Relaxed surfaces of Y2ScN3 (C2/c)

Miller indices refer to the conventional cell with roughly a = 5.8 Å, b = 10.1 Å, c = 11.2 Å, beta = 100.0°. A slab's termination, or an adsorbate's site, needn't be the most stable one. Unless it was free, the lattice is the bulk crystal's, which may come from another functional.

A (101) slab (60 N, 20 Sc and 40 Y atoms), relaxed in r2SCAN:
120
Lattice="10.0977 0 0 0 13.4543 0 0 0 24.9174" pbc="T T F"
Y 9.259 0.864 7.675
Y 2.517 4.208 7.671
Y 5.895 4.159 7.68
Y 9.262 4.24 7.696
N 4.166 5.911 7.736
N 7.619 5.915 7.737
Y 5.888 7.591 7.675
Y 2.532 10.936 7.671
Y 9.252 10.887 7.68
Y 5.885 10.967 7.696
N 0.883 12.638 7.736
N 7.528 12.642 7.737
N 4.21 2.439 7.752
N 0.894 2.496 7.829
N 7.525 2.496 7.831
N 0.838 5.974 7.773
N 0.839 9.166 7.752
N 4.155 9.224 7.829
N 7.622 9.223 7.831
N 4.211 12.701 7.773
Sc 2.56 0.866 7.861
Sc 5.854 0.857 7.869
Sc 2.489 7.593 7.861
Sc 9.292 7.584 7.869
N 2.49 0.876 10.022
N 5.925 0.874 10.029
N 9.257 0.922 10.043
Sc 0.832 2.538 10.031
Sc 7.583 2.536 10.035
N 9.259 4.14 10.026
N 2.559 7.603 10.022
N 5.89 7.649 10.043
N 9.221 7.601 10.029
Sc 4.216 9.265 10.031
Sc 7.563 9.263 10.035
N 5.887 10.867 10.026
Y 4.207 2.553 10.098
N 2.481 4.182 10.087
N 5.933 4.178 10.074
Y 0.849 5.864 10.086
Y 4.212 5.89 10.059
Y 7.563 5.887 10.06
Y 0.842 9.28 10.098
N 2.567 10.909 10.087
N 9.213 10.905 10.074
Y 0.837 12.617 10.059
Y 4.2 12.591 10.086
Y 7.584 12.614 10.06
Y 9.248 0.847 12.43
N 0.886 2.566 12.412
N 7.525 2.567 12.411
N 4.21 5.818 12.446
Y 5.899 7.574 12.43
N 4.162 9.293 12.412
N 7.622 9.294 12.411
N 0.839 12.545 12.446
Y 2.524 0.85 12.459
Y 5.899 0.852 12.488
N 4.21 2.609 12.472
Sc 2.519 4.213 12.459
Sc 5.902 4.213 12.459
Y 9.251 4.213 12.459
N 0.886 5.86 12.506
N 7.525 5.859 12.506
Y 2.524 7.577 12.459
Y 9.248 7.579 12.488
N 0.839 9.336 12.472
Sc 2.53 10.94 12.459
Y 5.896 10.94 12.459
Sc 9.245 10.94 12.459
N 4.162 12.587 12.506
N 7.622 12.586 12.506
Y 0.849 2.563 14.832
N 2.481 4.245 14.831
N 5.933 4.248 14.843
Y 4.207 5.873 14.819
Y 4.2 9.29 14.832
N 2.567 10.972 14.831
N 9.213 10.975 14.843
Y 0.842 12.6 14.819
N 2.559 0.823 14.895
N 5.89 0.777 14.874
N 9.221 0.825 14.888
Y 4.212 2.536 14.858
Y 7.563 2.539 14.857
N 9.259 4.286 14.892
Sc 0.832 5.889 14.886
Sc 7.583 5.89 14.882
N 9.257 7.504 14.874
N 2.49 7.55 14.895
N 5.925 7.552 14.888
Y 0.837 9.263 14.858
Y 7.584 9.266 14.857
N 5.887 11.014 14.892
Sc 4.216 12.616 14.886
Sc 7.563 12.617 14.882
Sc 9.292 0.842 17.049
Sc 5.854 7.57 17.049
Sc 2.489 0.833 17.056
N 0.838 2.452 17.145
N 0.894 5.93 17.089
N 7.525 5.93 17.086
Sc 2.56 7.56 17.056
N 4.211 9.179 17.145
N 4.155 12.657 17.089
N 7.622 12.657 17.086
Y 5.888 0.835 17.242
N 4.166 2.516 17.181
N 7.619 2.511 17.181
Y 2.517 4.218 17.246
Y 9.262 4.187 17.221
Y 5.895 4.267 17.238
N 4.21 5.987 17.165
Y 9.259 7.562 17.242
N 0.883 9.243 17.181
N 7.528 9.238 17.181
Y 2.532 10.945 17.246
Y 5.885 10.914 17.221
Y 9.252 10.994 17.238
N 0.839 12.714 17.165

A (13-3) slab (60 N, 20 Sc and 40 Y atoms), relaxed in r2SCAN:
120
Lattice="10.0971 0 0 -3.3656 13.4551 0 0 0 24.9181" pbc="T T F"
Y 9.258 0.873 7.682
N 4.21 2.438 7.75
Y -0.834 4.247 7.694
Y 2.518 4.21 7.671
Y 5.897 4.155 7.681
N 4.167 5.913 7.736
N 7.617 5.916 7.736
Y 5.889 7.581 7.677
Y -0.843 10.938 7.671
Y 2.528 10.931 7.673
Y 5.892 10.923 7.707
N -2.485 12.638 7.736
N 4.167 12.641 7.737
N 0.895 2.499 7.831
N 7.529 2.499 7.831
N 0.842 5.976 7.773
N 0.842 9.166 7.752
N 4.159 9.228 7.83
N 7.625 9.229 7.831
N 0.845 12.703 7.773
Sc 5.852 0.847 7.863
Sc 2.564 0.868 7.861
Sc -0.805 7.603 7.867
Sc 2.488 7.592 7.862
N 2.491 0.877 10.022
N 5.924 0.872 10.024
N 9.257 0.926 10.05
Sc 0.831 2.538 10.033
Sc 7.591 2.538 10.036
N -0.837 4.143 10.027
N -0.877 7.607 10.028
N 2.559 7.605 10.023
N 5.891 7.648 10.045
Sc 4.214 9.266 10.036
Sc 7.571 9.264 10.037
N 5.891 10.865 10.018
Y 4.206 2.555 10.097
N 2.481 4.184 10.087
N 5.934 4.179 10.072
Y 0.849 5.866 10.084
Y 4.212 5.889 10.062
Y 7.564 5.888 10.06
Y 0.84 9.281 10.097
N -0.881 10.913 10.092
N 2.565 10.911 10.09
Y -2.52 12.617 10.06
Y 0.842 12.595 10.085
Y 4.205 12.615 10.062
N 0.884 2.565 12.416
N 7.531 2.567 12.412
N 4.211 5.823 12.445
Y 5.899 7.575 12.429
N 4.163 9.297 12.409
N 7.621 9.296 12.412
Y 2.506 0.851 12.46
Y 5.91 0.85 12.458
Y 9.257 0.851 12.459
N 4.209 2.612 12.466
Y -0.843 4.213 12.461
Sc 2.514 4.214 12.46
Sc 5.906 4.215 12.461
N 0.887 5.859 12.509
N 7.526 5.861 12.506
Y -0.849 7.581 12.489
Y 2.525 7.578 12.459
N 0.84 9.333 12.473
Sc -0.855 10.941 12.457
Sc 2.537 10.942 12.458
Y 5.894 10.943 12.457
N 0.842 12.545 12.452
N -2.481 12.589 12.506
N 4.166 12.591 12.503
Y 4.209 2.561 14.833
N 2.485 4.246 14.829
N 5.932 4.243 14.827
Y 4.21 5.876 14.822
Y 4.201 9.29 14.834
N -0.884 10.977 14.846
N 2.569 10.972 14.831
Y 0.845 12.601 14.822
N 2.493 0.829 14.894
N 5.925 0.824 14.896
N 9.256 0.775 14.868
Y 0.845 2.541 14.856
Y 7.571 2.539 14.859
N -0.84 4.291 14.9
Sc 0.836 5.89 14.882
Sc 7.577 5.892 14.881
N -0.84 7.508 14.874
N 5.927 7.549 14.89
N 2.491 7.552 14.895
Y 0.839 9.267 14.856
Y 7.584 9.268 14.858
N 5.888 11.013 14.891
Sc -2.54 12.618 14.883
Sc 4.22 12.619 14.885
Sc 5.853 0.833 17.057
Sc 2.565 0.854 17.055
N 4.206 2.453 17.145
N 0.891 5.928 17.089
N 7.522 5.928 17.087
Sc 2.563 7.565 17.057
Sc 5.855 7.553 17.052
N 4.209 9.181 17.145
N -2.478 12.657 17.087
N 4.156 12.657 17.087
Y 9.256 0.828 17.237
N 0.884 2.515 17.182
N 7.536 2.518 17.182
Y -0.841 4.233 17.212
Y 2.522 4.225 17.245
Y 5.893 4.218 17.247
N 4.209 5.99 17.166
Y -0.838 7.575 17.241
N 0.884 9.243 17.182
N 7.531 9.24 17.182
Y 2.533 10.947 17.247
Y 5.884 10.909 17.224
Y -0.846 11.001 17.237
N 0.841 12.718 17.168

A (101) slab (96 N, 32 Sc and 64 Y atoms), relaxed in r2SCAN with the first 56 atoms held:
192
Lattice="10.0977 0 0 0 13.4543 0 0 0 32.0551" pbc="T T F"
N 0.885 5.867 12.509
N 7.53 5.867 12.509
N 4.163 12.594 12.509
N 7.617 12.594 12.509
N 5.89 0.781 14.827
Y 0.848 2.539 14.847
Y 4.201 2.527 14.828
Y 7.573 2.533 14.838
N 2.481 4.243 14.788
N 5.934 4.243 14.788
N 9.256 4.286 14.849
Sc 0.842 5.897 14.838
Y 4.209 5.897 14.838
Sc 7.57 5.897 14.838
N 9.256 7.508 14.827
Y 0.848 9.255 14.828
Y 4.201 9.266 14.847
Y 7.573 9.26 14.838
N 2.568 10.97 14.788
N 5.89 11.013 14.849
N 9.212 10.97 14.788
Y 0.84 12.624 14.838
Sc 4.207 12.624 14.838
Sc 7.576 12.624 14.838
N 2.568 0.824 14.888
N 9.212 0.824 14.888
N 2.481 7.551 14.888
N 5.934 7.551 14.888
Sc 2.527 0.853 17.217
Y 5.888 0.853 17.217
Sc 9.256 0.853 17.217
N 0.841 2.465 17.206
Y 2.524 4.217 17.217
Y 5.897 4.223 17.227
Y 9.25 4.211 17.208
N 0.885 5.926 17.167
N 7.53 5.926 17.167
N 4.208 5.969 17.228
Sc 2.522 7.581 17.217
Sc 5.891 7.581 17.217
Y 9.258 7.581 17.217
N 4.208 9.192 17.206
Y 2.524 10.944 17.217
Y 5.897 10.938 17.208
Y 9.25 10.95 17.227
N 0.841 12.696 17.228
N 4.163 12.653 17.167
N 7.617 12.653 17.167
N 4.163 2.508 17.267
N 7.617 2.508 17.267
N 0.885 9.235 17.267
N 7.53 9.235 17.267
N 2.568 0.883 19.546
N 9.212 0.883 19.546
N 2.481 7.61 19.546
N 5.934 7.61 19.546
Y 9.259 0.866 7.667
N 4.21 2.441 7.743
Y 2.518 4.21 7.661
Y 5.895 4.161 7.67
Y 9.262 4.242 7.685
N 4.165 5.913 7.728
N 7.62 5.918 7.727
Y 5.887 7.593 7.667
N 0.839 9.168 7.743
Y 2.531 10.937 7.661
Y 9.252 10.888 7.67
Y 5.885 10.969 7.685
N 0.884 12.641 7.728
N 7.527 12.645 7.727
N 0.894 2.497 7.819
N 7.526 2.498 7.82
N 0.838 5.976 7.764
N 4.155 9.225 7.819
N 7.621 9.225 7.82
N 4.211 12.703 7.764
Sc 2.558 0.868 7.852
Sc 5.854 0.858 7.857
Sc 2.491 7.595 7.852
Sc 9.292 7.586 7.857
N 2.49 0.878 10.014
N 5.925 0.876 10.017
N 9.256 0.923 10.034
Sc 0.834 2.54 10.022
Sc 7.585 2.54 10.024
N 9.26 4.142 10.013
Y 7.561 5.887 10.049
N 2.559 7.605 10.014
N 9.222 7.603 10.017
N 5.89 7.651 10.034
Sc 4.215 9.267 10.022
Sc 7.562 9.267 10.024
N 5.887 10.869 10.013
Y 7.586 12.615 10.049
Y 4.205 2.557 10.088
N 2.48 4.183 10.074
N 5.934 4.18 10.059
Y 0.851 5.865 10.074
Y 4.212 5.889 10.054
Y 0.843 9.285 10.088
N 2.568 10.91 10.074
N 9.213 10.908 10.059
Y 0.837 12.617 10.054
Y 4.197 12.592 10.074
Y 9.252 0.85 12.424
N 0.885 2.564 12.41
N 7.529 2.567 12.407
Y 9.255 4.211 12.447
N 4.211 5.824 12.445
Y 5.894 7.578 12.424
N 4.164 9.291 12.41
N 7.618 9.295 12.407
Y 5.892 10.938 12.447
N 0.838 12.551 12.445
Y 2.517 0.851 12.45
Y 5.901 0.858 12.46
N 4.207 2.612 12.468
Sc 2.52 4.214 12.464
Sc 5.896 4.218 12.467
Y 2.532 7.578 12.45
Y 9.245 7.585 12.46
N 0.841 9.34 12.468
Sc 2.528 10.941 12.464
Sc 9.25 10.945 12.467
N 5.887 0.926 19.61
Y 0.843 2.539 19.608
Sc 4.201 2.532 19.588
Sc 7.577 2.536 19.591
N 5.89 4.138 19.587
N 2.569 4.183 19.648
N 9.213 4.186 19.645
Y 0.845 5.9 19.631
Y 4.196 5.892 19.595
Y 7.58 5.9 19.605
N 9.26 7.653 19.61
Sc 0.847 9.259 19.588
Y 4.206 9.266 19.608
Sc 7.569 9.263 19.591
N 2.48 10.91 19.648
N 5.934 10.913 19.645
N 9.256 10.865 19.587
Y 0.853 12.62 19.595
Y 4.204 12.627 19.631
Y 7.566 12.627 19.605
Y 2.537 0.863 22.006
Y 5.886 0.861 22.002
Y 9.246 0.885 21.981
N 0.838 2.608 22.042
N 4.164 2.57 21.997
N 7.617 2.567 21.981
Sc 2.513 4.21 22.031
Y 5.892 4.193 21.967
Sc 9.264 4.21 22.033
N 0.842 5.827 22.021
N 4.173 5.874 22.038
N 7.608 5.872 22.041
Y 2.512 7.59 22.006
Y 5.9 7.612 21.981
Y 9.261 7.588 22.002
N 0.885 9.297 21.997
N 4.211 9.335 22.042
N 7.529 9.294 21.981
Sc 2.536 10.937 22.031
Sc 5.883 10.937 22.033
Y 9.254 10.92 21.967
N 0.876 12.602 22.038
N 4.207 12.554 22.021
N 7.539 12.6 22.041
N 2.572 4.252 24.235
N 9.203 4.253 24.236
Sc 4.244 5.892 24.199
Sc 7.54 5.883 24.204
N 2.477 10.979 24.235
N 5.943 10.98 24.236
Sc 0.805 12.619 24.199
Sc 7.607 12.61 24.204
N 2.478 0.832 24.328
N 5.933 0.837 24.327
N 9.26 0.774 24.291
N 5.888 4.309 24.312
N 5.887 7.501 24.291
N 2.571 7.559 24.328
N 9.214 7.564 24.327
N 9.259 11.036 24.312
Y 0.836 2.508 24.37
Y 7.58 2.54 24.394
Y 4.203 2.589 24.385
Y 0.838 5.884 24.388
Y 4.213 9.235 24.37
Y 0.846 9.316 24.385
Y 7.566 9.267 24.394
Y 4.211 12.611 24.388

A (13-3) slab (96 N, 32 Sc and 64 Y atoms), relaxed in r2SCAN with the first 56 atoms held:
192
Lattice="10.0971 0 0 -3.3656 13.4551 0 0 0 32.0558" pbc="T T F"
N 0.886 5.869 12.51
N 7.531 5.869 12.509
N -2.48 12.596 12.509
N 4.165 12.596 12.509
N 9.257 0.781 14.827
Y 0.855 2.534 14.839
Y 4.208 2.535 14.838
Y 7.561 2.535 14.838
N 2.482 4.244 14.788
N 5.934 4.244 14.789
N -0.84 4.288 14.85
Sc 0.841 5.897 14.836
Y 4.209 5.899 14.84
Sc 7.574 5.899 14.839
N -0.84 7.509 14.827
Y 0.849 9.255 14.83
Y 4.202 9.269 14.847
Y 7.574 9.262 14.838
N -0.884 10.971 14.788
N 2.569 10.971 14.788
N 5.891 11.015 14.85
Sc -2.523 12.626 14.838
Y 0.842 12.625 14.837
Sc 4.21 12.627 14.84
N 2.482 0.825 14.888
N 5.935 0.825 14.889
N 2.482 7.553 14.888
N 5.935 7.553 14.889
Sc 2.527 0.856 17.219
Sc 5.891 0.855 17.217
Y 9.256 0.854 17.216
N 4.208 2.465 17.206
Y -0.84 4.219 17.218
Y 2.513 4.219 17.217
Y 5.904 4.218 17.218
N 0.886 5.928 17.168
N 7.531 5.928 17.167
N 4.209 5.972 17.229
Y -0.839 7.583 17.219
Sc 2.526 7.583 17.218
Sc 5.89 7.581 17.216
N 4.208 9.193 17.206
Y 2.526 10.946 17.218
Y 5.898 10.939 17.209
Y -0.846 10.953 17.226
N -2.48 12.655 17.167
N 0.843 12.699 17.229
N 4.165 12.655 17.167
N 0.886 2.509 17.268
N 7.531 2.509 17.267
N 0.886 9.237 17.268
N 7.531 9.237 17.268
N 2.482 0.884 19.546
N 5.935 0.884 19.547
N 2.482 7.612 19.546
N 5.935 7.612 19.547
Y 9.258 0.875 7.671
N 4.21 2.439 7.743
Y -0.834 4.249 7.684
Y 2.518 4.211 7.661
Y 5.896 4.157 7.671
N 4.166 5.915 7.729
N 7.617 5.918 7.727
Y 5.889 7.583 7.67
N 0.843 9.167 7.743
Y -0.843 10.94 7.662
Y 2.528 10.933 7.663
Y 5.892 10.925 7.695
N -2.484 12.641 7.728
N 4.167 12.642 7.728
N 0.896 2.5 7.821
N 7.528 2.5 7.821
N 0.842 5.978 7.764
N 4.16 9.23 7.82
N 7.624 9.23 7.821
N 0.846 12.707 7.765
Sc 5.85 0.849 7.853
Sc 2.565 0.869 7.852
Sc -0.804 7.604 7.855
Sc 2.489 7.593 7.852
N 2.491 0.879 10.015
N 5.924 0.875 10.016
N 9.257 0.927 10.036
Sc 0.834 2.541 10.022
Sc 7.587 2.541 10.024
N -0.837 4.146 10.013
Y 7.562 5.889 10.05
N -0.876 7.609 10.016
N 2.56 7.607 10.015
N 5.891 7.649 10.036
Sc 4.213 9.268 10.028
Sc 7.57 9.268 10.027
N 5.891 10.868 10.006
Y -2.518 12.617 10.049
Y 4.206 2.558 10.089
N 2.482 4.185 10.074
N 5.934 4.18 10.059
Y 0.852 5.866 10.074
Y 4.213 5.89 10.055
Y 0.842 9.285 10.086
N -0.881 10.915 10.075
N 2.567 10.912 10.076
Y 0.842 12.595 10.08
Y 4.204 12.616 10.051
Y 9.257 0.858 12.437
N 0.886 2.565 12.411
N 7.53 2.568 12.408
Y -0.843 4.213 12.448
N 4.212 5.824 12.446
Y 5.896 7.578 12.424
N 4.165 9.295 12.407
N 7.617 9.296 12.407
Y 5.89 10.941 12.446
N 0.842 12.552 12.45
Y 2.509 0.853 12.451
Y 5.907 0.852 12.451
N 4.209 2.615 12.468
Sc 2.524 4.216 12.465
Sc 5.895 4.218 12.466
Y -0.851 7.587 12.461
Y 2.531 7.579 12.451
N 0.843 9.337 12.47
Sc -0.849 10.945 12.467
Sc 2.535 10.943 12.465
N 9.253 0.929 19.61
Sc 0.844 2.537 19.59
Y 4.211 2.54 19.608
Sc 7.57 2.535 19.589
N -0.841 4.138 19.588
N 2.483 4.188 19.645
N 5.935 4.185 19.648
Y 0.859 5.901 19.605
Y 4.208 5.895 19.619
Y 7.559 5.901 19.605
N -0.84 7.656 19.606
Sc 0.852 9.263 19.589
Y 4.209 9.267 19.61
Sc 7.565 9.265 19.591
N -0.84 10.871 19.586
N 2.482 10.912 19.649
N 5.935 10.913 19.649
Y -2.528 12.629 19.605
Y 0.853 12.621 19.595
Y 4.204 12.63 19.631
Y 2.516 0.887 21.982
Y 5.903 0.865 22.006
Y 9.253 0.863 22.001
N 0.886 2.568 21.982
N 4.205 2.607 22.043
N 7.531 2.573 21.997
Y -0.838 4.195 21.967
Sc 2.534 4.212 22.034
Sc 5.878 4.212 22.032
N 4.209 5.826 22.019
N 0.877 5.874 22.041
N 7.541 5.878 22.04
Y -0.839 7.614 21.976
Y 2.521 7.592 22.007
Y 5.896 7.592 22.005
N 0.884 9.293 21.981
N 4.208 9.34 22.05
N 7.533 9.296 21.979
Y -0.839 10.923 21.969
Sc 2.53 10.94 22.029
Sc 5.887 10.94 22.028
N -2.558 12.602 22.04
N 0.879 12.599 22.039
N 4.209 12.559 22.02
N 2.473 4.253 24.235
N 5.937 4.253 24.235
Sc 0.804 5.884 24.204
Sc 7.615 5.904 24.202
N 2.475 10.978 24.235
N 5.94 10.979 24.236
Sc -2.486 12.615 24.204
Sc 0.806 12.604 24.201
N 2.526 0.775 24.292
N 5.848 0.835 24.328
N 9.299 0.838 24.327
N -0.842 4.314 24.313
N -0.843 7.501 24.291
N 2.487 7.567 24.328
N 5.933 7.566 24.328
N -0.84 11.041 24.312
Y 0.85 2.542 24.394
Y 4.202 2.504 24.372
Y 7.569 2.596 24.385
Y 4.208 5.878 24.384
Y 0.845 9.268 24.394
Y 4.208 9.283 24.36
Y 7.571 9.275 24.393
Y 4.211 12.625 24.386
